Relaxed structures from a DFT study of the etch step *NbO + *F → NbOF(g) (the Nb is an adatom, and takes F from the terrace) on Nb(110) with 7.3 F per nm² on its terrace

They can include metastable forms and reference structures, such as a clean host or a free molecule. Learned potentials proposed many of the starting structures, and made any amorphous part.

A slab (F9Nb65O), relaxed in r2SCAN+rVV10 with the first 32 atoms held:
75
Lattice="11.4108 0 0 -3.8036 10.7582 0 0 0 22.5" pbc="T T F"
Nb 0.951 1.345 6
Nb 3.804 1.345 6
Nb 6.656 1.345 6
Nb 9.509 1.345 6
Nb 0 4.034 6
Nb 2.853 4.034 6
Nb 5.705 4.034 6
Nb 8.558 4.034 6
Nb -0.951 6.724 6
Nb 1.902 6.724 6
Nb 4.755 6.724 6
Nb 7.607 6.724 6
Nb -1.902 9.413 6
Nb 0.951 9.413 6
Nb 3.804 9.413 6
Nb 6.656 9.413 6
Nb 0 0 8.329
Nb 2.853 0 8.329
Nb 5.705 0 8.329
Nb 8.558 0 8.329
Nb -0.951 2.69 8.329
Nb 1.902 2.69 8.329
Nb 4.755 2.69 8.329
Nb 7.607 2.69 8.329
Nb -1.902 5.379 8.329
Nb 0.951 5.379 8.329
Nb 3.804 5.379 8.329
Nb 6.656 5.379 8.329
Nb -2.853 8.069 8.329
Nb 0 8.069 8.329
Nb 2.853 8.069 8.329
Nb 5.705 8.069 8.329
Nb 5.699 4.019 10.575
Nb 8.567 4.029 10.635
Nb 4.72 6.74 10.611
Nb 7.587 6.76 10.642
Nb -1.909 9.415 10.639
Nb 3.814 9.409 10.625
Nb 3.823 1.343 10.703
Nb 6.68 1.319 10.652
Nb 9.522 1.325 10.674
Nb 0.972 1.354 10.653
Nb -0.01 4.043 10.662
Nb 2.846 4.038 10.664
Nb -0.963 6.723 10.67
Nb 1.89 6.724 10.683
Nb 0.962 9.404 10.665
Nb 6.651 9.416 10.657
Nb 6.614 5.468 12.788
Nb 3.845 5.307 12.936
Nb -2.852 8.108 12.928
Nb 2.021 10.63 12.942
Nb -0.874 2.696 12.989
Nb 1.908 2.657 12.996
Nb 4.844 2.657 13.016
Nb 7.635 2.71 12.952
Nb 0.928 5.338 12.994
Nb 9.42 5.37 13.041
Nb -0.047 8.033 13.002
Nb 2.88 8.038 12.951
Nb 5.663 8.098 12.992
Nb -3.699 10.738 12.975
Nb -0.936 10.718 12.968
Nb 4.782 10.736 12.987
F 3.327 1.643 14.342
F 9.048 1.697 14.328
O 7.859 4.348 14.271
F 0.437 1.693 14.415
F -0.598 4.402 14.417
F 2.294 4.387 14.381
F -1.573 7.143 14.412
F 1.415 7.102 14.358
F 0.495 9.795 14.351
F 6.277 9.767 14.383
Nb 5.938 4.252 14.853

A slab (F9Nb65O), relaxed in r2SCAN+rVV10 with the first 32 atoms held:
75
Lattice="11.4108 0 0 -3.8036 10.7582 0 0 0 22.5" pbc="T T F"
Nb 0.951 1.345 6
Nb 3.804 1.345 6
Nb 6.656 1.345 6
Nb 9.509 1.345 6
Nb 0 4.034 6
Nb 2.853 4.034 6
Nb 5.705 4.034 6
Nb 8.558 4.034 6
Nb -0.951 6.724 6
Nb 1.902 6.724 6
Nb 4.755 6.724 6
Nb 7.607 6.724 6
Nb -1.902 9.413 6
Nb 0.951 9.413 6
Nb 3.804 9.413 6
Nb 6.656 9.413 6
Nb 0 0 8.329
Nb 2.853 0 8.329
Nb 5.705 0 8.329
Nb 8.558 0 8.329
Nb -0.951 2.69 8.329
Nb 1.902 2.69 8.329
Nb 4.755 2.69 8.329
Nb 7.607 2.69 8.329
Nb -1.902 5.379 8.329
Nb 0.951 5.379 8.329
Nb 3.804 5.379 8.329
Nb 6.656 5.379 8.329
Nb -2.853 8.069 8.329
Nb 0 8.069 8.329
Nb 2.853 8.069 8.329
Nb 5.705 8.069 8.329
Nb 2.835 4.022 10.634
Nb 5.701 4.009 10.557
Nb 8.59 4.024 10.624
Nb 4.74 6.726 10.623
Nb 7.607 6.748 10.643
Nb 3.82 9.414 10.648
Nb 3.817 1.342 10.687
Nb 6.67 1.344 10.66
Nb 9.501 1.333 10.679
Nb 0.941 1.353 10.675
Nb 0.007 4.034 10.665
Nb -0.953 6.712 10.664
Nb 1.91 6.726 10.674
Nb -1.924 9.411 10.66
Nb 0.971 9.421 10.663
Nb 6.638 9.419 10.672
Nb 6.749 5.402 12.765
Nb 7.564 2.733 12.936
Nb 3.857 5.325 12.879
Nb 2.889 8.078 12.928
Nb 1.975 10.67 12.939
Nb 8.542 0.012 13.008
Nb -0.956 2.711 13.011
Nb 1.869 2.66 12.983
Nb 4.746 2.709 13.039
Nb 0.987 5.295 12.983
Nb -1.883 5.423 13.001
Nb 0.042 8.029 12.963
Nb -2.826 8.083 12.982
Nb -0.937 10.69 12.976
Nb 7.602 10.726 13.003
Nb 5.69 8.022 13.092
O 5.196 6.197 14.246
F 1.489 7.089 14.339
F 3.257 1.628 14.353
F 0.42 1.7 14.388
F 8.966 1.737 14.356
F -0.543 4.448 14.429
F -1.429 7.137 14.38
F -2.441 9.773 14.4
F 0.476 9.761 14.355
F 6.138 9.797 14.431
Nb 5.933 4.375 14.836

A slab (F9Nb65O), relaxed in r2SCAN+rVV10 with the first 32 atoms held:
75
Lattice="11.4108 0 0 -3.8036 10.7582 0 0 0 22.5" pbc="T T F"
Nb 0.951 1.345 6
Nb 3.804 1.345 6
Nb 6.656 1.345 6
Nb 9.509 1.345 6
Nb 0 4.034 6
Nb 2.853 4.034 6
Nb 5.705 4.034 6
Nb 8.558 4.034 6
Nb -0.951 6.724 6
Nb 1.902 6.724 6
Nb 4.755 6.724 6
Nb 7.607 6.724 6
Nb -1.902 9.413 6
Nb 0.951 9.413 6
Nb 3.804 9.413 6
Nb 6.656 9.413 6
Nb 0 0 8.329
Nb 2.853 0 8.329
Nb 5.705 0 8.329
Nb 8.558 0 8.329
Nb -0.951 2.69 8.329
Nb 1.902 2.69 8.329
Nb 4.755 2.69 8.329
Nb 7.607 2.69 8.329
Nb -1.902 5.379 8.329
Nb 0.951 5.379 8.329
Nb 3.804 5.379 8.329
Nb 6.656 5.379 8.329
Nb -2.853 8.069 8.329
Nb 0 8.069 8.329
Nb 2.853 8.069 8.329
Nb 5.705 8.069 8.329
Nb -0.006 4.034 10.644
Nb 2.846 4.004 10.621
Nb 5.731 4.017 10.613
Nb 8.554 4.041 10.647
Nb 1.903 6.714 10.63
Nb 4.791 6.715 10.571
Nb 3.787 9.421 10.636
Nb 3.796 1.344 10.676
Nb 0.935 1.358 10.666
Nb 6.636 1.369 10.668
Nb 9.481 1.35 10.687
Nb -0.942 6.691 10.675
Nb 7.625 6.713 10.68
Nb -1.911 9.401 10.652
Nb 0.949 9.424 10.659
Nb 6.648 9.389 10.674
Nb 3.84 5.252 12.755
Nb 8.472 0.002 12.937
Nb 2.884 8.012 12.937
Nb -3.746 10.726 12.925
Nb 1.838 2.68 12.989
Nb 4.708 2.664 13.002
Nb 7.538 2.739 12.981
Nb 10.39 2.753 12.972
Nb -1.801 5.338 12.994
Nb 1.05 5.342 12.997
Nb 6.698 5.407 13.004
Nb -2.813 8.102 13.006
Nb -0.028 8.1 12.956
Nb 5.633 8.066 13.026
Nb -1.017 10.742 12.989
Nb 1.93 10.726 12.996
O 2.603 6.397 14.235
F 8.955 1.666 14.305
F 6.144 9.852 14.317
F 3.245 1.62 14.393
F 0.347 1.687 14.352
F 6.111 1.694 14.409
F -0.343 6.393 14.355
F 8.256 6.41 14.382
F -1.312 9.036 14.449
F 1.48 9.025 14.356
Nb 4.52 6.311 14.857

A slab (F9Nb65O, net moment 0.8 μB), relaxed in r2SCAN+rVV10 with the first 32 atoms held:
75
Lattice="11.4108 0 0 -3.8036 10.7582 0 0 0 22.5" pbc="T T F"
Nb 0.951 1.345 6
Nb 3.804 1.345 6
Nb 6.656 1.345 6
Nb 9.509 1.345 6
Nb 0 4.034 6
Nb 2.853 4.034 6
Nb 5.705 4.034 6
Nb 8.558 4.034 6
Nb -0.951 6.724 6
Nb 1.902 6.724 6
Nb 4.755 6.724 6
Nb 7.607 6.724 6
Nb -1.902 9.413 6
Nb 0.951 9.413 6
Nb 3.804 9.413 6
Nb 6.656 9.413 6
Nb 0 0 8.329
Nb 2.853 0 8.329
Nb 5.705 0 8.329
Nb 8.558 0 8.329
Nb -0.951 2.69 8.329
Nb 1.902 2.69 8.329
Nb 4.755 2.69 8.329
Nb 7.607 2.69 8.329
Nb -1.902 5.379 8.329
Nb 0.951 5.379 8.329
Nb 3.804 5.379 8.329
Nb 6.656 5.379 8.329
Nb -2.853 8.069 8.329
Nb 0 8.069 8.329
Nb 2.853 8.069 8.329
Nb 5.705 8.069 8.329
Nb 5.699 4.028 10.581
Nb 8.568 4.031 10.633
Nb 4.722 6.742 10.614
Nb 7.588 6.765 10.634
Nb -1.908 9.415 10.639
Nb 3.816 9.409 10.624
Nb 3.817 1.339 10.692
Nb 6.68 1.316 10.651
Nb 9.522 1.329 10.674
Nb 0.971 1.358 10.652
Nb -0.008 4.044 10.663
Nb 2.849 4.043 10.671
Nb -0.96 6.72 10.671
Nb 1.893 6.722 10.686
Nb 0.965 9.399 10.662
Nb 6.65 9.421 10.656
Nb 6.613 5.471 12.777
Nb 7.639 2.717 12.949
Nb -2.853 8.107 12.918
Nb 2.023 10.622 12.944
Nb 4.839 2.646 12.982
Nb -0.871 2.705 12.988
Nb 1.906 2.667 12.998
Nb 0.935 5.341 12.997
Nb 3.861 5.326 12.973
Nb 9.41 5.375 13.042
Nb -0.043 8.031 13.001
Nb 2.886 8.046 12.954
Nb 5.668 8.101 12.986
Nb -3.695 10.743 12.971
Nb -0.937 10.721 12.961
Nb 4.787 10.74 12.985
F 3.324 1.642 14.332
F 9.047 1.705 14.327
O 7.846 4.37 14.257
F 0.488 9.792 14.348
F 0.438 1.694 14.413
F -0.598 4.413 14.416
F 2.293 4.387 14.391
F -1.57 7.148 14.406
F 1.421 7.108 14.361
F 6.281 9.773 14.378
Nb 5.915 4.148 14.861

A slab (F8Nb64), relaxed in r2SCAN+rVV10 with the first 32 atoms held:
72
Lattice="11.4108 0 0 -3.8036 10.7582 0 0 0 22.5" pbc="T T F"
Nb 0.951 1.345 6
Nb 3.804 1.345 6
Nb 6.656 1.345 6
Nb 9.509 1.345 6
Nb 0 4.034 6
Nb 2.853 4.034 6
Nb 5.705 4.034 6
Nb 8.558 4.034 6
Nb -0.951 6.724 6
Nb 1.902 6.724 6
Nb 4.755 6.724 6
Nb 7.607 6.724 6
Nb -1.902 9.413 6
Nb 0.951 9.413 6
Nb 3.804 9.413 6
Nb 6.656 9.413 6
Nb 0 0 8.329
Nb 2.853 0 8.329
Nb 5.705 0 8.329
Nb 8.558 0 8.329
Nb -0.951 2.69 8.329
Nb 1.902 2.69 8.329
Nb 4.755 2.69 8.329
Nb 7.607 2.69 8.329
Nb -1.902 5.379 8.329
Nb 0.951 5.379 8.329
Nb 3.804 5.379 8.329
Nb 6.656 5.379 8.329
Nb -2.853 8.069 8.329
Nb 0 8.069 8.329
Nb 2.853 8.069 8.329
Nb 5.705 8.069 8.329
Nb 6.664 1.344 10.635
Nb 5.705 4.037 10.625
Nb 4.768 6.719 10.625
Nb 3.809 9.408 10.628
Nb 3.806 1.331 10.667
Nb 9.507 1.345 10.679
Nb 0.945 1.353 10.669
Nb -0.002 4.032 10.671
Nb 2.869 4.024 10.678
Nb 8.535 4.047 10.655
Nb -0.967 6.714 10.673
Nb 1.919 6.711 10.671
Nb 7.588 6.748 10.661
Nb -1.916 9.419 10.665
Nb 0.972 9.397 10.667
Nb 6.636 9.424 10.672
Nb 4.832 2.641 12.833
Nb 7.547 2.733 12.87
Nb 3.891 5.324 12.943
Nb 6.623 5.411 12.886
Nb 2.946 7.987 12.897
Nb 8.525 8.09 12.91
Nb -0.937 10.729 12.898
Nb 1.905 10.706 12.947
Nb 8.493 0.037 12.971
Nb 1.962 2.592 12.973
Nb 10.431 2.753 12.995
Nb 1.001 5.309 12.972
Nb 9.46 5.443 12.977
Nb -0.004 8.032 12.968
Nb 5.688 8.094 12.97
Nb -3.733 10.757 12.962
F 8.937 1.75 14.317
F 2.43 4.366 14.349
F 1.44 7.091 14.317
F 0.461 9.745 14.324
F 6.169 9.818 14.334
F 0.398 1.774 14.373
F -0.552 4.494 14.373
F -1.499 7.146 14.35

A slab (F9Nb65O), relaxed in r2SCAN+rVV10 with the first 32 atoms held:
75
Lattice="11.4108 0 0 -3.8036 10.7582 0 0 0 22.5" pbc="T T F"
Nb 0.951 1.345 6
Nb 3.804 1.345 6
Nb 6.656 1.345 6
Nb 9.509 1.345 6
Nb 0 4.034 6
Nb 2.853 4.034 6
Nb 5.705 4.034 6
Nb 8.558 4.034 6
Nb -0.951 6.724 6
Nb 1.902 6.724 6
Nb 4.755 6.724 6
Nb 7.607 6.724 6
Nb -1.902 9.413 6
Nb 0.951 9.413 6
Nb 3.804 9.413 6
Nb 6.656 9.413 6
Nb 0 0 8.329
Nb 2.853 0 8.329
Nb 5.705 0 8.329
Nb 8.558 0 8.329
Nb -0.951 2.69 8.329
Nb 1.902 2.69 8.329
Nb 4.755 2.69 8.329
Nb 7.607 2.69 8.329
Nb -1.902 5.379 8.329
Nb 0.951 5.379 8.329
Nb 3.804 5.379 8.329
Nb 6.656 5.379 8.329
Nb -2.853 8.069 8.329
Nb 0 8.069 8.329
Nb 2.853 8.069 8.329
Nb 5.705 8.069 8.329
Nb 0.922 1.322 10.611
Nb 3.791 1.342 10.633
Nb -0.049 4.058 10.625
Nb 2.822 4.068 10.559
Nb 5.711 4.053 10.619
Nb 1.881 6.733 10.646
Nb 4.764 6.711 10.646
Nb 9.501 1.343 10.667
Nb 6.636 1.358 10.665
Nb 8.555 4.045 10.676
Nb -0.92 6.72 10.665
Nb 7.646 6.718 10.676
Nb -1.87 9.392 10.683
Nb 0.951 9.414 10.696
Nb 3.797 9.389 10.677
Nb 6.687 9.386 10.689
Nb 1.75 2.694 12.742
Nb 8.482 0.021 12.944
Nb 4.669 2.749 12.872
Nb 3.793 5.368 12.88
Nb 5.669 0.057 12.972
Nb 10.402 2.629 12.97
Nb 7.505 2.737 12.985
Nb -1.877 5.361 12.994
Nb 6.634 5.42 12.984
Nb 5.739 8.026 12.966
Nb -2.762 8.057 13.027
Nb 0.058 8.07 13.01
Nb 2.906 8.054 12.983
Nb -3.786 10.741 12.952
Nb 2.794 0.134 13.085
Nb 0.891 5.413 13.1
F 9.994 0.905 14.328
O 3.273 1.97 14.256
F 7.191 9.042 14.347
F 4.38 9.064 14.336
F 7.168 0.978 14.385
F 9.032 3.652 14.373
F 8.101 6.303 14.392
F -1.282 9.113 14.422
F 1.524 9.113 14.365
Nb 2.648 3.84 14.837
F 1.18 5.149 15.271

A slab (F9Nb65O), relaxed in r2SCAN+rVV10 with the first 32 atoms held:
75
Lattice="11.4108 0 0 -3.8036 10.7582 0 0 0 22.5" pbc="T T F"
Nb 0.951 1.345 6
Nb 3.804 1.345 6
Nb 6.656 1.345 6
Nb 9.509 1.345 6
Nb 0 4.034 6
Nb 2.853 4.034 6
Nb 5.705 4.034 6
Nb 8.558 4.034 6
Nb -0.951 6.724 6
Nb 1.902 6.724 6
Nb 4.755 6.724 6
Nb 7.607 6.724 6
Nb -1.902 9.413 6
Nb 0.951 9.413 6
Nb 3.804 9.413 6
Nb 6.656 9.413 6
Nb 0 0 8.329
Nb 2.853 0 8.329
Nb 5.705 0 8.329
Nb 8.558 0 8.329
Nb -0.951 2.69 8.329
Nb 1.902 2.69 8.329
Nb 4.755 2.69 8.329
Nb 7.607 2.69 8.329
Nb -1.902 5.379 8.329
Nb 0.951 5.379 8.329
Nb 3.804 5.379 8.329
Nb 6.656 5.379 8.329
Nb -2.853 8.069 8.329
Nb 0 8.069 8.329
Nb 2.853 8.069 8.329
Nb 5.705 8.069 8.329
Nb 0.956 1.345 10.645
Nb 3.812 1.345 10.648
Nb -0.02 4.025 10.62
Nb 2.862 4.031 10.569
Nb 5.735 4.018 10.622
Nb -0.951 6.713 10.635
Nb 1.898 6.735 10.627
Nb 4.799 6.735 10.618
Nb 9.493 1.345 10.681
Nb 6.612 1.353 10.683
Nb 8.567 4.032 10.676
Nb 7.627 6.717 10.668
Nb -1.888 9.417 10.671
Nb 0.937 9.401 10.682
Nb 3.774 9.418 10.69
Nb 6.664 9.41 10.693
Nb 3.896 5.407 12.768
Nb 1.863 2.739 12.872
Nb 0.952 5.419 12.892
Nb 6.669 5.427 12.936
Nb 0.012 0.008 12.963
Nb 2.785 0.032 12.956
Nb 8.456 0.015 12.985
Nb 5.601 0.058 12.993
Nb 7.507 2.725 12.977
Nb 10.445 2.652 12.986
Nb -1.872 5.352 12.989
Nb -2.81 8.041 13.001
Nb -0.006 8.064 12.955
Nb 5.717 8.068 12.969
Nb 4.692 2.736 13.092
Nb 2.867 7.988 13.054
F 9.985 0.92 14.345
O 2.408 6.099 14.286
F 7.181 9.051 14.341
F 7.136 0.973 14.409
F 9.024 3.641 14.357
F 8.107 6.32 14.387
F 4.379 9.033 14.391
F -1.34 9.112 14.368
F 1.439 9.056 14.359
Nb 2.893 4.238 14.876
F 4.411 2.969 15.267

A slab (F9Nb65O), relaxed in r2SCAN+rVV10 with the first 32 atoms held:
75
Lattice="11.4108 0 0 -3.8036 10.7582 0 0 0 22.5" pbc="T T F"
Nb 0.951 1.345 6
Nb 3.804 1.345 6
Nb 6.656 1.345 6
Nb 9.509 1.345 6
Nb 0 4.034 6
Nb 2.853 4.034 6
Nb 5.705 4.034 6
Nb 8.558 4.034 6
Nb -0.951 6.724 6
Nb 1.902 6.724 6
Nb 4.755 6.724 6
Nb 7.607 6.724 6
Nb -1.902 9.413 6
Nb 0.951 9.413 6
Nb 3.804 9.413 6
Nb 6.656 9.413 6
Nb 0 0 8.329
Nb 2.853 0 8.329
Nb 5.705 0 8.329
Nb 8.558 0 8.329
Nb -0.951 2.69 8.329
Nb 1.902 2.69 8.329
Nb 4.755 2.69 8.329
Nb 7.607 2.69 8.329
Nb -1.902 5.379 8.329
Nb 0.951 5.379 8.329
Nb 3.804 5.379 8.329
Nb 6.656 5.379 8.329
Nb -2.853 8.069 8.329
Nb 0 8.069 8.329
Nb 2.853 8.069 8.329
Nb 5.705 8.069 8.329
Nb 0.939 1.309 10.612
Nb 3.835 1.312 10.61
Nb -0.006 4.034 10.646
Nb 2.877 4.024 10.566
Nb 1.907 6.741 10.624
Nb 6.64 1.374 10.679
Nb 9.502 1.372 10.658
Nb 5.724 4.011 10.656
Nb 8.558 4.04 10.669
Nb -0.953 6.735 10.654
Nb 4.758 6.712 10.651
Nb 7.599 6.705 10.671
Nb -1.905 9.409 10.672
Nb 0.95 9.41 10.659
Nb 3.801 9.426 10.688
Nb 6.645 9.414 10.683
Nb 1.927 2.587 12.749
Nb 11.327 0.03 12.946
Nb 8.547 0.073 12.943
Nb 0.973 5.363 12.925
Nb 3.761 5.368 12.883
Nb -0.984 10.724 12.938
Nb 5.609 0.043 12.978
Nb -0.835 2.707 13.044
Nb 7.612 2.743 13.023
Nb 6.621 5.41 12.967
Nb 9.473 5.427 12.987
Nb 2.865 8.05 12.976
Nb -0.005 8.073 13.004
Nb 5.684 8.052 12.961
Nb 8.52 8.07 12.984
Nb 4.719 2.68 13.089
O 0.76 3.739 14.261
F 4.334 9.129 14.307
F 7.132 9.089 14.348
F 7.162 0.963 14.376
F 9.115 3.697 14.393
F -0.4 6.321 14.358
F 8.076 6.348 14.397
F 1.51 9.042 14.376
F -1.431 9.073 14.379
Nb 2.697 3.822 14.867
F 4.41 2.835 15.268
